Relaxed structures: amorphous SiO2/HfO2 with an oxide layer of 50% Ga and 50% La

Each slab has the added oxide between SiO2 below and HfO2 above. Learned potentials melted, quenched and relaxed it. DFT then relaxed only its middle, for up to 12 steps.

A slab (Ga4Hf24La4O108Si24), relaxed in r2SCAN:
164
Lattice="10.5 0 0 0 10.5 0 0 0 29" pbc="T T F"
O 6.726 3.791 5.107
O 4.233 2.712 5.177
O 1.91 1.123 5.566
O 9.252 4.657 5.603
Si 5.255 3.833 5.792
O 4.84 5.424 5.771
O 0.233 6.815 5.92
O 0.331 9.541 5.942
Si 3.357 1.663 6.093
Si 7.985 3.82 6.135
O 4.16 0.255 6.321
O 8.543 8.26 6.396
O 8.288 2.269 6.454
Si 10.364 5.351 6.559
Si 10.164 8.204 6.555
Si 1.011 0.326 6.668
O 1.026 4.237 6.701
O 6.202 9.382 6.795
O 4.175 7.852 6.927
Si 4.406 6.244 7.137
Si 4.647 9.438 7.174
O 10.489 1.35 7.373
O 2.946 2.609 7.374
O 5.408 3.419 7.389
Si 7.622 9.087 7.449
O 7.623 4.59 7.525
O 3.037 5.492 7.527
Si 8.918 1.454 7.692
Si 2.288 4.052 7.703
O 8.337 10.475 7.785
O 1.908 10.267 7.892
O 9.9 5.67 8.091
O 10.433 8.205 8.169
O 5.475 5.844 8.345
Si 6.268 4.406 8.378
O 4.267 9.809 8.715
O 7.386 8.302 8.834
O 8.599 2.178 9.089
Si 10.288 6.881 9.097
O 2 3.83 9.297
Si 2.8 10.29 9.25
O 2.826 1.281 9.83
O 6.647 3.911 9.841
O 9.018 6.812 10.111
O 0.995 7.073 10.148
Si 7.67 2.723 10.255
Si 7.646 7.635 10.297
Si 2.477 2.738 10.418
O 2.254 9.307 10.421
O 6.675 1.468 10.5
O 6.472 6.694 10.872
O 3.88 3.23 11.096
Si 1.045 8.438 11.067
O 10.275 9.533 11.175
O 1.275 2.566 11.482
O 8.601 3.24 11.475
O 7.874 8.687 11.514
Si 6.472 0.904 11.983
O 5.35 10.262 12.006
Ga 10.191 2.73 12.192
Si 8.975 9.62 12.245
Si 5.982 6.502 12.432
O 8.013 0.485 12.451
Si 4.709 3.478 12.462
O 5.322 4.972 12.467
O 1.204 7.907 12.591
O 4.945 7.734 12.739
O 5.868 2.275 12.792
Si 4.79 9.291 13.234
O 1.739 5.227 13.462
O 7.175 6.474 13.507
O 3.25 9.671 13.564
O 3.633 3.285 13.657
O 9.646 9.312 13.672
O 9.852 2.706 13.9
Ga 0.808 6.653 14.1
Hf 1.309 9.51 14.096
Si 2.558 4.24 14.415
La 8.081 4.307 14.388
O 5.754 9.736 14.473
O 1.044 0.665 14.978
O 9.778 6.184 14.952
O 5.964 3.826 15.241
O 1.582 7.937 15.252
O 1.669 3.299 15.38
La 7.303 8.088 15.521
La 5.705 1.527 15.585
O 3.357 5.044 15.628
O 5.145 7.149 15.56
O 8.058 1.738 15.785
Hf 10.307 1.998 15.85
Ga 5.406 5.38 15.977
O 7.497 5.782 16.293
O 9.576 3.892 16.354
La 3.367 7.645 16.925
Hf 9.383 5.738 16.998
O 9.817 0.331 17.153
Hf 2.528 3.876 17.201
O 6.419 0.064 17.284
O 9.43 7.799 17.256
O 4.201 2.592 17.412
Ga 8.081 0.853 17.531
O 1.081 2.461 17.573
O 1.229 5.544 17.629
O 4.765 5.552 17.769
O 6.638 7.79 17.873
O 1.516 9.315 18.101
O 4.22 9.375 18.415
Hf 10 9.22 18.481
O 8.093 2.274 18.718
O 8.131 5.251 18.882
Hf 6.254 6.163 18.947
Hf 6.225 9.434 19.099
O 8.196 9.896 19.062
O 2.697 3.79 19.32
Hf 4.429 2.413 19.362
O 2.824 7.343 19.403
Hf 1.098 2.25 19.526
O 2.851 1.113 19.625
Hf 1.427 6.067 19.566
Hf 2.666 9.538 19.599
O 5.836 3.985 19.921
O 0.135 7.549 19.907
O 0.226 0.543 19.993
O 5.475 0.775 19.981
Hf 8.062 3.574 19.986
O 10.394 3.968 20.017
O 5.593 7.653 20.086
O 1.562 2.396 21.634
O 6.812 2.398 21.633
O 1.56 5.886 21.635
O 6.811 5.888 21.635
O 1.558 9.387 21.631
O 6.808 9.392 21.63
O 4.285 2.388 21.834
O 9.533 2.39 21.828
O 4.282 5.886 21.834
O 9.532 5.889 21.831
O 4.28 9.384 21.828
O 9.531 9.39 21.822
Hf 0.146 0.639 22.113
Hf 5.394 0.636 22.115
Hf 0.149 4.139 22.118
Hf 5.399 4.138 22.121
Hf 0.145 7.638 22.114
Hf 5.394 7.636 22.117
Hf 2.81 2.385 23.221
Hf 8.06 2.388 23.218
Hf 2.808 5.883 23.223
Hf 8.06 5.888 23.22
Hf 2.807 9.382 23.218
Hf 8.059 9.388 23.213
O 1.512 0.64 23.587
O 3.952 0.63 23.641
O 6.763 0.642 23.587
O 9.204 0.636 23.639
O 1.515 4.138 23.596
O 3.958 4.134 23.647
O 6.766 4.141 23.597
O 9.208 4.137 23.641
O 1.511 7.635 23.59
O 3.953 7.636 23.645
O 6.764 7.643 23.588
O 9.204 7.642 23.639

A slab (Ga4Hf24La4O108Si24), relaxed in r2SCAN:
164
Lattice="10.5 0 0 0 10.5 0 0 0 30" pbc="T T F"
O 2.177 1.953 5.418
O 4.917 3.121 5.68
O 10.025 1.533 5.836
O 7.594 2.522 5.932
O 1.139 9.95 5.938
O 7.888 10.375 6.065
Si 1.027 1.058 6.196
Si 3.613 2.255 6.191
O 4.228 0.771 6.365
Si 8.544 1.323 6.481
Si 6.32 3.353 6.517
O 6.665 4.953 6.524
O 7.317 7.693 6.462
O 0.892 7.412 6.677
O 9.104 5.886 6.798
O 3.289 8.769 6.816
O 0.946 4.78 7.019
Si 1.653 8.799 6.985
Si 7.544 6.204 7.105
Si 7.343 9.203 7.065
Si 0.102 6.146 7.326
Si 4.272 9.977 7.335
O 3.107 3.1 7.491
O 5.803 9.532 7.457
O 1.308 1.248 7.802
O 6.145 2.661 7.995
Si 2.081 4.221 8.026
O 8.712 1.345 8.125
O 8.376 9.32 8.345
O 3.034 5.487 8.382
O 1.35 9.315 8.527
O 3.615 0.023 8.72
O 7.179 6.339 8.684
Si 2.012 0.276 8.913
O 10.498 6.438 8.906
Si 8.544 0.18 9.249
O 1.476 3.721 9.44
O 5.113 4.45 9.36
Si 5.941 3.103 9.525
Si 4.015 5.554 9.632
O 4.758 6.978 9.713
Si 6.363 6.879 10.002
O 9.87 0.028 10.144
O 7.374 3.53 10.154
O 7.342 0.31 10.299
O 1.731 0.87 10.371
O 5.133 2.103 10.496
Si 10.273 6.347 10.514
O 6.781 8.314 10.532
O 8.815 5.743 10.67
Si 1.825 4.266 10.925
O 3.199 5.141 10.966
Si 7.699 4.737 11.18
Si 0.415 0.51 11.265
O 6.45 5.795 11.255
O 0.648 5.266 11.357
O 10.439 7.704 11.372
Si 6.858 9.682 11.4
O 5.367 10.251 11.798
O 1.845 3.037 11.925
Si 5.222 1.37 11.954
O 1.076 9.835 12.247
O 10.263 1.372 12.439
O 8.148 4.033 12.553
Si 0.832 8.241 12.641
O 7.827 9.42 12.642
O 6.621 1.804 12.658
O 3.927 1.757 12.835
O 2.163 7.435 12.89
Si 2.681 2.696 13.276
Si 7.256 3.015 13.518
O 2.971 4.188 13.857
La 4.18 7.131 13.915
O 6.024 3.802 14.148
O 0.063 8.584 14.056
Hf 0.166 0.204 14.154
O 1.637 1.99 14.31
Ga 7.622 9.15 14.445
La 10.229 4.136 14.549
O 8.396 2.591 14.581
O 5.822 8.651 14.634
O 8.825 0.145 14.955
O 8.206 5.321 15.022
Ga 3.668 4.117 15.545
Ga 6.559 4.724 15.687
O 4.817 5.514 15.696
O 1.338 10.442 15.744
O 3.986 2.279 15.818
O 3.263 7.842 15.804
O 8.1 8.21 15.911
O 0.031 5.759 16.137
O 10.461 2.391 16.338
Ga 8.603 6.543 16.355
Hf 8.545 1.561 16.468
La 1.177 8.085 16.481
Hf 1.952 1.747 16.626
O 6.925 3.107 16.791
O 2.247 3.99 16.751
La 5.525 8.352 16.977
O 6.912 5.912 17.24
O 6.849 0.628 17.281
Hf 5.228 1.942 17.4
O 4.349 10.451 17.395
O 9.284 0.1 17.658
O 9.38 6.852 18.032
O 1.905 6.277 18.138
Hf 0.137 5.069 18.212
O 3.29 2.179 18.283
O 8.949 4.045 18.279
O 1.597 0.501 18.356
O 5.145 3.869 18.422
Hf 3.117 4.283 18.742
Hf 7.084 4.513 18.67
O 6.938 8.625 18.89
Hf 3.472 0.194 19.162
O 0.523 8.615 19.22
Hf 7.32 0.106 19.253
Hf 10.353 0.059 19.301
O 1.32 3.695 19.252
O 3.327 8.741 19.401
O 5.418 1.224 19.453
O 8.768 1.596 19.582
Hf 1.978 7.367 19.842
Hf 8.659 7.548 19.762
O 7.31 5.964 20.041
O 3.402 5.82 20.094
O 0.006 6.03 20.105
O 8.833 9.502 20.145
O 6.974 3.472 20.774
O 3.548 3.409 20.868
O 0.265 0.899 21.184
O 3.418 0.925 21.17
O 6.997 0.912 21.272
O 10.457 3.39 21.268
Hf 5.277 2.376 21.39
Hf 8.723 2.452 21.446
Hf 1.728 2.55 21.511
O 5.263 6.91 21.848
O 1.761 6.911 21.854
O 8.775 6.907 21.852
Hf 0.033 5.373 22.052
Hf 3.533 5.376 22.051
Hf 7.038 5.374 22.05
O 1.782 4.388 22.549
O 5.283 4.39 22.547
O 1.766 9.481 22.53
O 5.272 9.482 22.518
O 8.766 9.477 22.533
O 8.782 4.383 22.558
Hf 0.012 0.08 23.078
Hf 3.513 0.082 23.067
Hf 7.014 0.081 23.079
O 1.772 1.417 23.233
O 5.27 1.417 23.235
O 8.773 1.413 23.251
Hf 1.769 7.813 23.659
Hf 5.27 7.818 23.654
Hf 8.772 7.81 23.66
O 0.023 6.559 23.797
O 3.522 6.563 23.791
O 7.023 6.565 23.788
O 0.018 8.999 24.379
O 3.525 9.004 24.37
O 7.012 9.002 24.379

A slab (Ga4Hf24La4O108Si24), relaxed in r2SCAN:
164
Lattice="10.5 0 0 0 10.5 0 0 0 29" pbc="T T F"
O 4.544 0.043 5.437
O 7.251 0.693 5.354
O 0.292 7.362 5.384
O 1.915 9.595 5.509
O 9.718 9.804 5.469
O 3.735 7.748 5.579
O 5.562 2.706 5.827
O 0.119 4.393 5.802
Si 5.759 1.071 5.99
Si 0.486 8.895 5.954
Si 3.477 9.357 5.959
Si 8.717 0.44 6.085
O 9.642 1.796 6.084
O 4.323 5.068 6.084
Si 0.344 5.976 6.281
Si 3.5 6.407 6.54
Si 5.507 4.121 6.699
Si 10.071 3.192 6.796
O 6.832 5.11 6.831
O 1.92 6.02 6.758
O 9.479 6.137 7.21
O 5.866 0.78 7.587
O 8.721 3.647 7.561
O 0.529 8.757 7.588
O 3.595 9.379 7.588
O 8.28 10.356 7.557
Si 8.234 5.179 7.698
O 0.654 3.058 8.012
O 4.152 6.838 7.967
O 6.113 8.684 7.973
O 5.189 3.599 8.207
Si 6.819 10.139 8.24
Si 4.563 8.34 8.392
O 0.574 0.648 8.584
Si 0.458 9.596 8.96
O 7.911 5.841 9.092
Si 0.737 2.062 9.263
Si 5.562 3.724 9.755
O 1.626 8.883 9.835
O 9.61 9.417 9.886
O 6.83 10.448 9.857
O 2.162 2.008 9.994
O 4.506 8.47 10.012
O 6.564 2.533 10.129
O 10.009 2.233 10.285
O 6.144 5.113 10.447
O 4.15 3.608 10.564
O 4.519 0.999 10.68
Si 7.89 5.784 10.721
Si 6.171 1.09 10.824
Si 3.445 2.175 10.896
O 8.785 4.467 11.003
O 8.602 7.266 10.989
O 0.839 4.171 11.248
O 1.798 6.586 11.34
Si 1.641 8.213 11.306
Si 9.294 8.697 11.316
Si 9.902 3.387 11.411
Si 4.387 8.415 11.648
O 0.25 8.501 12.039
Ga 5.467 5.513 12.141
O 4.409 6.882 12.146
O 2.871 8.91 12.066
Si 1.123 5.42 12.218
O 6.553 1.253 12.376
O 7.265 5.857 12.407
O 3.053 2.312 12.482
O 5.361 9.29 12.546
O 8.57 9.537 12.505
O 9.68 2.784 12.863
O 10.345 5.863 13.045
O 4.86 4.199 13.245
Si 3.354 3.59 13.404
O 2.175 4.753 13.366
Ga 8.644 5.816 13.637
La 8.163 1.488 13.917
Ga 8.744 8.953 14.275
La 5.031 10.11 14.587
O 7.964 4.382 14.732
O 8.589 7.211 14.803
O 7.314 9.926 14.901
O 3.324 3.223 14.976
O 10.402 9.4 15.156
O 3.22 8.573 15.322
O 10.39 4.988 15.627
Ga 1.691 9.726 15.587
O 6.404 1.944 15.666
La 5.5 4.117 15.678
Hf 1.913 4.624 15.735
O 3.479 5.819 15.655
O 2.764 0.692 15.846
Si 9.022 4.19 15.971
O 9.335 2.625 16.222
La 10.075 7.278 16.812
Hf 3.235 7.381 16.956
O 1.51 8.616 17.147
O 1.869 3.298 17.19
O 8.339 5.03 17.245
O 1.632 5.893 17.421
O 5.107 8.088 17.417
O 4.826 0.221 17.503
O 8.338 0.2 17.555
Hf 6.562 1.326 17.597
O 5.126 5.446 17.599
O 8.059 7.949 17.611
Hf 3.089 1.55 17.712
O 4.998 2.788 17.775
O 1.162 0.671 17.868
Hf 9.846 1.544 17.964
Hf 6.526 6.884 18.154
O 7.809 2.605 18.561
O 10.311 3.16 19.021
Hf 1.475 4.462 19.017
O 3.093 8.312 19.012
O 10.157 8.432 19.03
Hf 4.808 9.434 19.12
Hf 8.34 9.373 19.146
Hf 1.369 9.478 19.076
Hf 4.648 4.257 19.193
Hf 8.59 4.314 19.21
O 3.002 3.052 19.325
O 3.164 0.332 19.509
O 6.546 0.277 19.523
O 6.711 5.344 19.59
O 3.169 5.559 19.612
O 10.165 5.577 19.567
O 6.503 8.2 19.613
O 9.904 0.366 19.655
O 8.365 9.637 21.249
O 1.368 4.387 21.253
O 4.867 4.385 21.251
O 8.365 4.388 21.254
O 1.369 9.638 21.25
O 4.866 9.634 21.252
O 1.368 1.664 21.446
O 4.867 1.661 21.447
O 8.366 1.663 21.445
O 1.366 6.912 21.444
O 4.867 6.91 21.446
O 8.366 6.912 21.445
Hf 3.116 0.547 21.737
Hf 6.616 0.547 21.736
Hf 10.117 0.55 21.733
Hf 3.115 5.796 21.735
Hf 6.615 5.796 21.737
Hf 10.116 5.798 21.737
Hf 1.368 3.132 22.837
Hf 4.867 3.131 22.835
Hf 8.367 3.132 22.837
Hf 1.368 8.383 22.833
Hf 4.867 8.38 22.835
Hf 8.367 8.383 22.833
O 3.117 4.423 23.208
O 6.614 4.423 23.209
O 10.116 4.426 23.21
O 3.116 9.673 23.209
O 6.617 9.674 23.208
O 10.116 9.676 23.203
O 3.117 1.982 23.264
O 6.617 1.982 23.262
O 10.117 1.984 23.261
O 3.116 7.232 23.259
O 6.617 7.232 23.262
O 10.117 7.235 23.261

A slab (Ga4Hf24La4O108Si24), relaxed in r2SCAN:
164
Lattice="10.5 0 0 0 10.5 0 0 0 29" pbc="T T F"
O 6.674 5.241 5.189
O 9.338 4.465 5.329
O 5.724 2.921 5.433
O 8.583 6.984 5.418
O 5.652 0.36 5.562
O 3.814 4.537 5.644
O 0.932 2.723 5.705
O 0.122 8.522 5.66
O 7.84 9.416 5.656
Si 8.158 5.497 5.818
O 5.369 8.294 5.809
O 1.144 0.239 5.903
Si 5.435 4.437 5.887
O 3.397 1.702 5.996
O 3.029 6.829 6.025
Si 9.041 8.372 6.074
Si 5.002 1.686 6.179
Si 6.322 9.556 6.222
Si 0.051 3.935 6.283
Si 1.845 1.586 6.406
O 1.177 5.092 6.505
O 2.973 9.179 6.55
Si 1.333 9.261 6.507
Si 2.759 5.348 6.606
Si 4.019 7.942 6.641
O 5.596 4.886 7.45
O 8.157 5.403 7.446
O 5.412 1.902 7.724
O 9.838 3.473 7.678
O 8.956 8.503 7.696
O 6.14 9.698 7.84
O 1.737 1.59 8.025
O 4.577 7.365 8.077
O 0.969 8.95 8.064
O 3.217 5.222 8.189
Si 8.679 4.283 8.496
Si 4.744 5.787 8.503
Si 9.995 9.21 8.709
O 9.903 0.354 8.758
O 7.448 3.324 8.954
Si 6.211 2.249 9.112
Si 0.764 1.129 9.251
Si 5.706 9.933 9.36
O 4.083 10.047 9.485
O 6.531 0.785 9.771
O 9.239 5.101 9.772
O 5.679 6.007 9.826
O 9.658 8.655 10.146
O 0.233 2.349 10.164
O 5.185 2.88 10.193
O 1.627 0.179 10.258
O 6.139 8.689 10.284
Si 2.973 9.863 10.672
O 2.662 2.738 10.847
Si 6.218 7.187 10.842
O 2.493 8.331 10.922
O 0.918 4.647 11.171
Si 9.903 5.226 11.234
Si 1.155 3.043 11.309
O 7.788 7.073 11.286
Si 4.13 3.107 11.381
Si 9.122 8.006 11.515
O 4.251 4.662 11.655
O 10.314 6.798 11.666
O 3.71 10.426 12.003
O 5.299 7.021 12.18
Ga 1.689 7.449 12.238
O 9.014 4.532 12.382
O 9.159 9.009 12.715
O 4.234 2.374 12.831
O 0.73 2.612 12.8
Si 4.422 5.763 12.771
O 2.894 6.255 13.059
Si 3.833 0.803 13.382
Ga 9.939 3.714 13.716
O 1.171 7.905 13.924
O 5.237 0.578 14.141
O 2.386 0.727 14.088
O 5.225 5.253 14.052
La 0.106 10.165 14.174
O 0.631 4.862 14.585
Ga 1.74 6.314 14.733
O 9.579 2.444 14.969
La 5.708 3.097 15.221
La 6.005 7.256 15.352
La 1.604 2.737 15.49
O 4.653 9.012 15.749
O 7.41 9.133 15.684
Ga 6.072 10.449 15.68
O 7.212 1.503 15.817
O 3.828 2.087 15.95
O 3.015 5.88 15.909
O 10.301 9.338 16.075
O 0.397 1.362 17.016
Hf 8.836 2.114 16.977
O 7.606 3.967 16.987
O 7.597 6.912 17.094
Hf 8.787 8.763 17.156
O 10.176 3.854 17.403
O 10.114 7.028 17.425
O 5.425 0.27 17.521
O 2.464 3.63 17.54
O 4.97 3.881 17.464
O 5.021 7.057 17.454
Hf 3.97 9.003 17.644
O 8.544 0.205 17.804
Hf 8.899 5.404 17.779
Hf 3.544 5.495 17.803
O 2.697 0.033 17.913
Hf 3.706 1.908 17.967
O 2.535 7.659 18.01
Hf 0.822 0.487 18.809
O 7.546 2.157 18.807
Hf 6.347 3.763 18.931
Hf 6.79 0.267 19.023
Hf 0.985 3.677 18.997
Hf 0.886 7.183 18.982
Hf 6.351 7.16 18.999
O 7.542 8.805 18.969
O 7.503 5.445 19.247
O 2.09 5.463 19.175
O 2.183 1.99 19.331
O 0.051 9.07 19.271
O 4.989 8.914 19.406
O 5.068 2.042 19.453
O 10.164 2.039 19.471
O 4.927 5.514 19.464
O 10.131 5.464 19.47
O 6.147 0.245 21.092
O 0.899 0.253 21.097
O 6.141 3.748 21.087
O 0.892 3.762 21.093
O 6.149 7.243 21.095
O 0.9 7.267 21.104
O 3.618 0.251 21.289
O 8.868 0.252 21.293
O 3.612 3.751 21.28
O 8.864 3.757 21.287
O 3.619 7.254 21.292
O 8.87 7.256 21.299
Hf 4.728 2.002 21.569
Hf 9.978 2.006 21.573
Hf 4.732 5.5 21.57
Hf 9.982 5.506 21.583
Hf 4.734 9.002 21.576
Hf 9.986 9.006 21.587
Hf 7.394 0.249 22.68
Hf 2.145 0.255 22.681
Hf 2.144 3.755 22.677
Hf 7.39 3.75 22.675
Hf 7.395 7.249 22.683
Hf 2.15 7.256 22.687
O 0.844 2.014 23.047
O 6.093 2.001 23.046
O 6.097 5.494 23.049
O 3.288 2.006 23.099
O 8.535 2.003 23.099
O 0.852 5.51 23.057
O 3.294 5.501 23.098
O 8.54 5.499 23.108
O 0.85 9.014 23.068
O 3.293 9.007 23.104
O 6.098 8.998 23.053
O 8.54 9.003 23.11

A slab (Ga4Hf24La4O108Si24), relaxed in r2SCAN:
164
Lattice="10.5 0 0 0 10.5 0 0 0 29" pbc="T T F"
O 9.456 5.36 5.278
O 6.75 5.894 5.3
O 4.896 7.964 5.274
O 4.37 0.25 5.575
O 0.571 7.324 5.575
O 1.628 4.806 5.661
O 4.18 5.397 5.732
O 2.514 9.02 5.676
Si 5.356 6.507 5.893
O 6.089 2.103 6.041
O 3.513 2.834 6.019
Si 0.357 5.767 6.014
Si 4.083 9.208 5.999
O 0.042 10.028 6.029
Si 8.049 5.33 6.105
Si 1.043 8.726 6.235
Si 3.06 4.377 6.333
Si 4.574 1.642 6.393
O 7.927 3.803 6.613
O 8.487 1.21 6.81
Si 7.349 2.369 7.022
Si 9.803 0.37 7.233
O 8.207 6.273 7.426
O 5.62 6.753 7.476
O 0.142 5.611 7.635
O 4.476 9.098 7.579
O 1.114 8.47 7.827
O 0.369 1.413 7.937
O 4.504 1.344 7.997
O 2.906 4.525 7.956
Si 4.758 7.742 8.413
O 9.441 9.755 8.361
Si 9.351 6.058 8.539
O 6.78 2.412 8.558
O 3.315 7.041 8.58
Si 0.017 8.71 8.985
Si 2.81 5.634 9.136
Si 5.442 1.801 9.211
O 9.551 7.456 9.287
Si 0.388 1.824 9.516
O 0.906 3.338 9.633
O 9.313 4.951 9.715
O 1.35 5.878 9.775
O 5.401 7.871 9.916
O 4.625 2.845 10.106
O 5.855 0.578 10.163
O 9.421 1.683 10.204
Si 0.343 4.699 10.249
O 1.441 0.972 10.424
O 3.69 5.24 10.416
O 0.852 8.871 10.363
O 6.277 4.849 10.802
Si 4.839 4.238 10.899
O 3.32 8.249 11.373
Si 4.939 8.058 11.488
Si 6.221 0.355 11.716
Si 1.756 8.509 11.653
Si 8.983 1.69 11.8
O 0.391 4.752 11.828
O 7.803 0.547 11.986
Si 1.402 0.91 12.05
O 5.721 9.37 12.051
O 8.427 3.057 12.344
O 4.467 3.84 12.476
O 10.409 1.29 12.557
O 2.625 1.817 12.609
O 1.158 7.326 12.587
O 1.665 9.874 12.583
O 5.282 1.292 12.691
La 7.435 5.033 12.726
O 5.373 7.036 12.721
Si 0.268 5.954 12.919
Si 4.091 2.366 13.05
O 9.249 6.35 13.121
O 0.991 5.225 14.157
Ga 5.359 7.91 14.436
O 3.8 8.881 14.526
O 4.154 2.49 14.649
O 6.776 4.386 15.002
O 6.54 9.283 15.051
La 1.367 8.905 15.197
La 4.66 0.244 15.412
O 9.715 9.308 15.406
La 4.434 4.631 15.697
O 5.55 6.764 15.861
Hf 0.7 4.965 16.046
Ga 8.071 9.332 16.027
O 2.434 0.393 16.142
O 2.082 6.593 16.147
Ga 8.106 4.732 16.16
O 9.409 6.118 16.212
O 9.506 3.471 16.481
O 1.89 3.46 16.583
O 7.972 0.223 17.405
Hf 2.479 1.782 17.607
O 7.718 8.136 17.555
O 4.34 3.135 17.673
O 7.308 5.471 17.712
O 4.081 8.339 17.731
O 0.674 8.364 17.714
O 4.438 0.662 17.806
Hf 9.169 1.902 17.843
O 4.109 5.77 17.845
O 0.528 1.017 17.907
Hf 5.822 7.103 17.93
O 7.288 2.732 18.015
O 0.659 5.738 18.03
Hf 2.432 7.128 18.108
Hf 9.496 7.117 18.073
Ga 5.659 2.007 18.534
O 2.266 3.313 19.301
O 9.438 3.379 19.271
Hf 4.139 9.741 19.288
Hf 7.684 9.757 19.267
Hf 0.657 9.892 19.25
Hf 4.041 4.442 19.357
Hf 7.481 4.374 19.387
O 5.947 8.642 19.355
Hf 0.642 4.406 19.481
O 2.345 8.671 19.545
O 9.408 8.685 19.472
O 2.452 0.659 19.602
O 9.227 0.723 19.725
O 5.876 5.932 19.734
O 9.239 5.928 19.73
O 5.988 0.638 19.784
O 2.411 5.88 19.814
O 5.726 3.39 19.86
O 0.608 4.796 21.421
O 4.114 4.797 21.424
O 7.608 4.793 21.425
O 0.608 10.046 21.421
O 4.117 10.046 21.423
O 7.608 10.044 21.426
O 0.607 2.069 21.614
O 4.11 2.071 21.616
O 7.607 2.069 21.622
O 0.609 7.32 21.613
O 4.112 7.321 21.617
O 7.61 7.319 21.619
Hf 2.359 0.957 21.905
Hf 5.858 0.953 21.91
Hf 9.357 0.954 21.908
Hf 2.36 6.207 21.905
Hf 5.861 6.204 21.909
Hf 9.358 6.205 21.907
Hf 0.609 3.541 23.003
Hf 4.109 3.54 23.006
Hf 7.608 3.54 23.008
Hf 0.611 8.79 23.004
Hf 4.113 8.79 23.006
Hf 7.611 8.789 23.008
O 2.357 2.393 23.429
O 5.856 2.39 23.436
O 9.36 2.392 23.433
O 2.358 4.833 23.375
O 5.859 4.83 23.382
O 9.357 4.832 23.38
O 2.36 7.643 23.431
O 5.861 7.639 23.435
O 9.362 7.642 23.431
O 2.361 10.083 23.374
O 5.86 10.08 23.384
O 9.359 10.082 23.381

A slab (Ga4Hf24La4O108Si24), relaxed in r2SCAN:
164
Lattice="10.5 0 0 0 10.5 0 0 0 29" pbc="T T F"
O 3.771 7.743 5.263
O 9.585 5.311 5.367
O 9.933 0.17 5.542
O 9.465 2.635 5.49
O 1.26 6.575 5.541
O 5.697 9.625 5.544
O 1.648 9.165 5.641
O 7.476 1.032 5.904
O 9.752 8.157 5.92
O 6.062 6.858 6.035
Si 2.315 7.725 5.96
Si 10.224 6.617 6.105
Si 5.131 8.196 6.051
O 4.958 1.707 6.241
Si 9.016 1.282 6.258
Si 9.757 3.975 6.295
Si 0.182 9.459 6.257
Si 6.038 0.501 6.367
O 5.662 4.224 6.609
O 0.708 3.971 7.012
Si 4.71 3.021 7.179
O 3.136 3.356 7.207
Si 5.891 5.716 7.209
O 8.655 4.036 7.484
O 2.402 7.455 7.57
O 4.741 8.423 7.621
O 9.818 6.382 7.677
O 0.458 9.829 7.833
O 6.136 0.165 7.927
O 9.345 1.273 7.878
Si 1.774 3.389 8.077
O 4.539 5.926 8.1
O 7.151 5.95 8.198
Si 8.667 5.42 8.318
Si 3.788 7.325 8.377
O 1.317 1.88 8.508
Si 0.189 0.711 8.667
O 5.104 2.772 8.723
Si 5.929 0.076 9.526
O 2.195 4.089 9.472
O 9.111 5.161 9.821
O 3.306 7.628 9.848
O 4.42 0.032 10.127
O 6.78 9.333 10.119
O 10.43 0.202 10.155
Si 5.623 2.869 10.236
La 1.159 8.446 10.235
O 6.528 1.466 10.321
O 6.512 4.149 10.686
O 9.479 7.667 10.719
Si 2.755 3.557 10.922
O 4.214 2.855 11.021
Si 9.466 6.125 11.087
O 6.515 6.811 11.241
O 0.538 5.869 11.435
Si 6.527 8.435 11.531
O 1.632 2.597 11.563
O 2.472 9.66 11.742
Si 4.048 10.003 11.66
O 2.905 4.877 11.836
Si 6.832 5.329 11.795
O 4.986 8.717 11.936
La 8.45 0.623 11.978
O 8.435 5.45 12.208
O 9.669 2.512 12.639
Si 1.601 5.461 12.582
O 7.552 9.089 12.554
O 4.327 0.528 12.91
Si 0.726 2.728 12.921
O 6.091 4.843 13.141
O 2.045 6.812 13.312
O 7.146 1.8 13.476
O 0.899 4.297 13.478
Ga 5.508 1.385 14.05
O 1.286 1.697 14.012
La 2.165 9.926 14.191
O 4.606 3.045 14.486
Si 5.176 4.585 14.478
O 3.943 5.581 14.536
O 0.337 8.649 14.557
La 8.452 3.784 14.748
Si 2.957 6.836 14.695
O 3.552 8.264 14.959
O 9.639 2.308 15.648
O 6.17 4.87 15.705
O 1.869 6.369 15.832
O 5.233 0.947 15.856
Ga 0.881 2.025 15.943
O 9.343 5.834 15.928
Hf 0.052 7.414 16.012
O 2.302 0.71 16.215
Ga 3.791 2.266 16.213
O 2.207 3.33 16.153
O 4.268 3.803 17.395
Hf 2.24 4.937 17.439
O 10.21 8.894 17.382
O 7.643 4.055 17.636
O 0.335 4.031 17.686
Hf 5.825 0.337 17.817
O 7.611 1.406 17.784
Hf 5.844 5.249 17.761
O 3.963 6.294 17.831
O 7.45 6.585 17.839
O 0.456 1.228 17.873
O 0.568 6.506 17.906
O 3.923 1.345 17.977
O 7.4 9.446 17.953
Ga 2.238 0.378 18.148
Hf 9.225 5.325 18.06
Hf 9.161 0.045 18.212
O 4.899 9.28 18.557
O 2.161 9.157 18.791
O 2.33 3.958 19.247
Hf 0.475 2.796 19.312
Hf 7.55 2.812 19.279
Hf 4.057 2.851 19.348
Hf 3.879 7.759 19.258
Hf 7.531 7.936 19.298
Hf 0.496 8.008 19.285
O 5.784 4.032 19.427
O 9.247 3.968 19.628
O 5.802 1.43 19.679
O 9.205 6.708 19.705
O 9.294 9.254 19.712
O 2.197 1.466 19.79
O 9.242 1.451 19.775
O 5.741 6.893 19.768
O 2.154 6.832 19.871
O 0.474 2.644 21.429
O 3.98 2.643 21.423
O 7.479 2.644 21.426
O 0.479 7.895 21.439
O 3.981 7.896 21.439
O 7.483 7.898 21.44
O 0.479 0.117 21.626
O 3.979 0.116 21.626
O 7.479 0.117 21.633
O 0.481 5.369 21.627
O 3.981 5.369 21.622
O 7.48 5.372 21.628
Hf 2.229 1.233 21.909
Hf 5.729 1.232 21.911
Hf 9.228 1.235 21.915
Hf 2.231 6.486 21.92
Hf 5.73 6.487 21.919
Hf 9.231 6.487 21.921
Hf 0.479 3.898 23.013
Hf 3.979 3.896 23.008
Hf 7.478 3.896 23.011
Hf 7.479 9.149 23.026
Hf 0.479 9.151 23.022
Hf 3.979 9.15 23.023
O 2.23 2.605 23.378
O 5.728 2.602 23.38
O 9.226 2.604 23.386
O 2.231 5.045 23.441
O 5.727 5.043 23.44
O 9.229 5.045 23.441
O 2.229 7.857 23.393
O 5.731 7.854 23.395
O 9.232 7.856 23.396
O 2.229 10.3 23.444
O 5.726 10.298 23.447
O 9.23 10.3 23.448
